Relaxed structures from a DFT study of a vacancy of O in Ga2O3 (C2/m)

They can include metastable forms and reference structures, such as a clean host or a free molecule. Learned potentials proposed many of the starting structures, and made any amorphous part.

A periodic cell (Ga68O101, charge +1, net moment 1 μB), relaxed in HSE06:
169
Lattice="-3.3507 -4.5598 -11.2842 -1.3888 -12.1593 5.641 -10.8679 6.0797 -5.6454" pbc="T T T"
Ga -13.517 1.524 -15.267
O -13.046 -4.565 -13.494
O -13.056 -1.514 -13.495
O -13.039 1.538 -13.495
Ga -10.163 -3.023 -12.954
Ga -10.167 0.034 -12.953
O -9.188 -4.552 -12.661
O -9.186 -1.493 -12.661
Ga -13.407 -6.08 -12.341
Ga -13.374 -3.043 -12.338
Ga -13.371 0.012 -12.336
O -11.511 -6.085 -11.657
O -11.501 -3.038 -11.65
O -5.393 -4.561 -11.645
O -11.501 0.014 -11.647
O -13.578 -7.603 -10.935
O -7.442 -6.086 -10.916
O -13.55 -4.571 -10.922
O -7.442 -3.037 -10.926
O -13.547 -1.519 -10.925
Ga -11.676 -10.648 -10.264
Ga -11.69 -7.602 -10.295
Ga -11.669 -4.557 -10.255
Ga -5.55 -6.079 -10.238
Ga -5.56 -3.043 -10.236
Ga -11.671 -1.525 -10.233
Ga -11.67 1.512 -10.228
O -9.796 -7.604 -9.893
O -3.637 -6.076 -9.912
O -9.767 -4.567 -9.913
O -9.762 -1.524 -9.913
O -9.756 1.522 -9.923
Ga -8.794 -9.116 -9.641
Ga -8.794 -6.091 -9.641
Ga -8.779 -3.046 -9.625
Ga -8.78 -0.003 -9.621
O -12.014 -12.148 -9.087
O -12.019 -9.102 -9.107
O -5.888 -7.596 -9.064
O -12.018 -6.104 -9.101
O -5.909 -4.567 -9.075
O -12.011 -3.055 -9.08
O -5.908 -1.52 -9.085
O -12.011 -0.006 -9.076
O -11.996 3.04 -9.08
O -8.346 -12.131 -7.847
O -8.42 -9.07 -7.836
O -8.425 -6.132 -7.835
O -8.348 -3.07 -7.843
O -8.327 -0.011 -7.847
Ga -5.438 -13.677 -7.301
Ga -5.43 -10.638 -7.301
Ga -11.643 -9.073 -7.335
Ga -5.33 -7.597 -7.322
Ga -11.645 -6.129 -7.329
Ga -5.437 -4.56 -7.304
Ga -11.566 -3.076 -7.302
Ga -5.452 -1.521 -7.311
Ga -11.561 -0.02 -7.297
Ga -11.561 3.03 -7.297
O -4.45 -12.158 -7.013
O -10.605 -10.564 -7.02
O -4.41 -9.137 -7.011
O -4.409 -6.055 -7.015
O -10.61 -4.636 -7.014
O -4.459 -3.037 -7.016
O -10.582 -1.549 -7.012
O -10.576 1.507 -7.014
O -10.574 4.556 -7.036
Ga -8.666 -13.668 -6.697
Ga -8.686 -10.626 -6.682
Ga -8.691 -4.576 -6.68
Ga -2.558 -3.035 -6.685
Ga -8.672 -1.532 -6.692
Ga -8.666 1.516 -6.698
Ga -8.437 -7.601 -6.644
O -6.785 -13.666 -6.008
O -6.783 -10.61 -6.013
O -12.914 -9.098 -6.004
O -6.665 -7.598 -6
O -12.92 -6.099 -6.001
O -6.787 -4.59 -6.014
O -6.789 -1.536 -6.01
O -6.785 1.522 -6.012
O -8.834 -12.134 -5.287
O -8.815 -9.07 -5.303
O -8.817 -6.128 -5.301
O -2.683 -4.546 -5.276
O -8.838 -3.066 -5.284
O -2.715 -1.521 -5.274
O -8.831 -0.006 -5.283
O -8.826 3.045 -5.291
Ga -6.943 -12.161 -4.601
Ga -6.895 -9.136 -4.573
Ga -13.087 -7.6 -4.59
Ga -6.895 -6.066 -4.574
Ga -6.945 -3.041 -4.604
Ga -6.951 0.002 -4.598
Ga -6.94 3.041 -4.599
O -11.131 -7.6 -4.432
O -5.038 -15.201 -4.269
O -5.032 -12.156 -4.272
O -4.998 -9.126 -4.261
O -4.998 -6.077 -4.263
O -11.155 -4.563 -4.281
O -5.034 -3.048 -4.271
O -11.161 -1.516 -4.267
O -5.04 0.002 -4.275
O -11.155 1.525 -4.265
Ga -4.049 -13.681 -3.984
Ga -4.019 -10.651 -3.976
Ga -10.168 -9.113 -4
Ga -4.012 -7.602 -3.976
Ga -10.173 -6.085 -4.001
Ga -4.021 -4.552 -3.975
Ga -10.177 -3.038 -3.981
Ga -4.06 -1.519 -3.978
Ga -10.168 0.003 -3.981
Ga -10.16 3.044 -3.988
O -7.287 -10.639 -3.441
O -7.253 -7.6 -3.449
O -7.283 -4.562 -3.442
O -7.283 -1.524 -3.446
O -7.283 1.527 -3.441
O -3.589 -13.678 -2.206
O -3.57 -10.654 -2.198
O -9.724 -9.116 -2.226
O -3.57 -7.603 -2.199
O -9.728 -6.092 -2.228
O -3.573 -4.554 -2.198
O -9.716 -3.044 -2.21
O -3.589 -1.516 -2.206
O -3.588 1.528 -2.208
Ga -6.83 -10.638 -1.662
Ga -6.811 -7.6 -1.665
Ga -6.816 -4.557 -1.669
Ga -6.82 -1.513 -1.674
O -5.851 -12.162 -1.378
O -5.83 -9.125 -1.38
O -5.829 -6.077 -1.377
O -11.973 -4.561 -1.376
O -5.838 -3.036 -1.364
Ga -10.054 -7.604 -1.055
Ga -10.064 -4.566 -1.064
Ga -3.927 0.007 -1.051
Ga -3.952 -12.164 -1.04
Ga -3.918 -9.125 -1.047
Ga -3.917 -6.081 -1.047
Ga -3.922 -3.036 -1.046
O -2.036 -9.133 -0.356
O -8.163 -7.598 -0.378
O -2.035 -6.08 -0.354
O -8.169 -4.566 -0.381
O -2.035 -3.037 -0.355
O -4.089 -10.649 0.365
O -4.086 -7.6 0.363
O -10.216 -6.077 0.351
O -4.088 -4.553 0.37
Ga -2.198 -4.557 1.049
Ga -2.204 -10.631 1.057
Ga -2.204 -7.593 1.053
O -6.418 -9.117 1.364
O -6.419 -6.078 1.366
Ga -5.437 -10.639 1.658
Ga -5.43 -7.598 1.656
O -2.524 -12.163 2.205
O -2.546 -9.114 2.209
O -2.554 -6.069 2.213
Ga -2.088 -12.163 3.986

A periodic cell (Ga68O101), relaxed in HSE06:
169
Lattice="-3.3507 -4.5598 -11.2842 -1.3888 -12.1593 5.641 -10.8679 6.0797 -5.6454" pbc="T T T"
Ga -13.524 1.519 -15.272
O -13.063 -4.562 -13.491
O -13.063 -1.523 -13.493
O -13.065 1.523 -13.494
Ga -10.177 -3.035 -12.951
Ga -10.176 0.001 -12.956
O -9.195 -4.552 -12.655
O -9.188 -1.516 -12.662
Ga -13.403 -6.08 -12.326
Ga -13.396 -3.045 -12.328
Ga -13.394 -0.001 -12.335
O -11.513 0.002 -11.653
O -11.525 -6.08 -11.646
O -5.388 -4.555 -11.641
O -11.511 -3.039 -11.647
O -13.564 -7.602 -10.927
O -7.454 -6.082 -10.874
O -13.563 -4.555 -10.923
O -7.441 -3.036 -10.915
O -13.564 -1.519 -10.924
Ga -11.68 -10.635 -10.252
Ga -11.655 -7.588 -10.24
Ga -5.574 -6.081 -10.245
Ga -11.652 -4.572 -10.234
Ga -5.551 -3.04 -10.237
Ga -11.676 -1.525 -10.241
Ga -11.678 1.518 -10.241
O -9.76 -7.559 -9.894
O -3.648 -6.079 -9.911
O -9.757 -4.606 -9.884
O -9.766 -1.532 -9.914
O -9.765 1.513 -9.92
Ga -8.802 -9.092 -9.638
Ga -8.798 -3.074 -9.631
Ga -8.78 -0.012 -9.628
Ga -8.696 -6.086 -9.296
O -12.02 -12.156 -9.091
O -12.022 -9.117 -9.091
O -5.891 -7.603 -9.075
O -12.055 -6.08 -9.079
O -5.891 -4.558 -9.074
O -12.021 -3.044 -9.084
O -5.891 -1.519 -9.077
O -12.017 -0.002 -9.084
O -12.013 3.039 -9.084
O -8.325 -12.168 -7.855
O -8.332 -9.132 -7.858
O -8.324 0.005 -7.852
O -8.332 -3.031 -7.849
Ga -5.435 -13.68 -7.304
Ga -5.433 -10.641 -7.307
Ga -11.57 -9.122 -7.318
Ga -5.412 -7.602 -7.314
Ga -11.586 -6.079 -7.315
Ga -5.415 -4.56 -7.311
Ga -11.57 -3.036 -7.311
Ga -5.438 -1.52 -7.302
Ga -11.566 0.002 -7.307
Ga -11.572 3.04 -7.304
O -4.448 -12.16 -7.014
O -10.578 -10.638 -7.021
O -4.443 -9.124 -7.009
O -10.579 -7.593 -7.033
O -4.436 -6.08 -7.011
O -10.577 -4.566 -7.03
O -4.447 -3.037 -7.007
O -10.578 -1.52 -7.015
O -10.578 1.521 -7.019
O -10.58 4.56 -7.024
Ga -8.665 -13.69 -6.692
Ga -8.666 -10.655 -6.699
Ga -8.68 -7.631 -6.7
Ga -8.684 -4.521 -6.679
Ga -2.535 -3.038 -6.684
Ga -8.667 -1.505 -6.693
Ga -8.667 1.526 -6.692
O -6.796 -7.569 -6.056
O -6.798 -4.592 -6.053
O -6.776 -13.677 -6.005
O -6.778 -10.633 -6.01
O -12.903 -9.116 -6.012
O -12.911 -6.078 -6.007
O -6.782 -1.527 -6.002
O -6.781 1.52 -6.008
O -8.842 -6.079 -5.355
O -8.826 -12.159 -5.285
O -8.829 -9.112 -5.291
O -2.697 -4.557 -5.276
O -8.83 -3.045 -5.28
O -2.705 -1.52 -5.269
O -8.828 -0.003 -5.281
O -8.832 3.042 -5.286
Ga -6.938 -12.164 -4.597
Ga -6.944 -9.13 -4.601
Ga -13.073 -7.599 -4.598
Ga -6.929 -6.078 -4.631
Ga -6.944 -3.024 -4.585
Ga -6.943 0.002 -4.587
Ga -6.941 3.042 -4.604
O -5.027 -15.195 -4.268
O -5.026 -12.156 -4.27
O -5.034 -9.114 -4.28
O -11.152 -7.601 -4.291
O -5.026 -6.076 -4.283
O -11.153 -4.56 -4.29
O -5.035 -3.043 -4.278
O -11.157 -1.519 -4.276
O -5.032 -0.002 -4.27
O -11.157 1.52 -4.272
Ga -4.032 -13.676 -3.98
Ga -4.037 -10.635 -3.983
Ga -10.173 -9.124 -3.987
Ga -4.039 -7.597 -3.984
Ga -10.169 -6.08 -4.002
Ga -4.036 -4.556 -3.972
Ga -10.176 -3.038 -3.978
Ga -4.046 -1.521 -3.964
Ga -10.17 0.001 -3.98
Ga -10.173 3.043 -3.985
O -7.287 -7.592 -3.47
O -7.29 -4.568 -3.467
O -7.285 -10.64 -3.442
O -7.28 -1.517 -3.425
O -7.285 1.526 -3.442
O -3.591 -13.676 -2.199
O -3.596 -10.635 -2.203
O -9.712 -9.117 -2.215
O -3.587 -7.596 -2.209
O -9.71 -6.078 -2.227
O -3.591 -4.549 -2.197
O -9.713 -3.04 -2.209
O -3.6 -1.523 -2.186
O -3.591 1.506 -2.194
Ga -6.829 -10.638 -1.665
Ga -6.835 -7.597 -1.685
Ga -6.835 -4.566 -1.684
Ga -6.819 -1.519 -1.638
O -5.844 -12.158 -1.371
O -5.846 -9.114 -1.387
O -5.844 -6.082 -1.394
O -11.965 -4.561 -1.381
O -5.849 -3.052 -1.385
Ga -10.058 -7.595 -1.058
Ga -3.93 -6.073 -1.051
Ga -10.054 -4.558 -1.05
Ga -3.935 -12.156 -1.042
Ga -3.933 -9.115 -1.047
Ga -3.949 -3.027 -1.004
Ga -3.946 -0.017 -1.002
O -2.039 -9.121 -0.366
O -8.169 -7.599 -0.379
O -2.039 -6.081 -0.365
O -8.165 -4.563 -0.376
O -2.038 -3.046 -0.358
O -4.095 -10.637 0.366
O -4.092 -7.599 0.357
O -10.221 -6.081 0.35
O -4.094 -4.566 0.363
Ga -2.206 -10.638 1.045
Ga -2.203 -7.598 1.043
Ga -2.203 -4.561 1.043
O -6.418 -9.12 1.366
O -6.419 -6.073 1.361
Ga -5.433 -10.641 1.673
Ga -5.435 -7.594 1.654
O -2.538 -12.159 2.203
O -2.537 -9.119 2.203
O -2.538 -6.081 2.203
Ga -2.093 -12.158 3.982
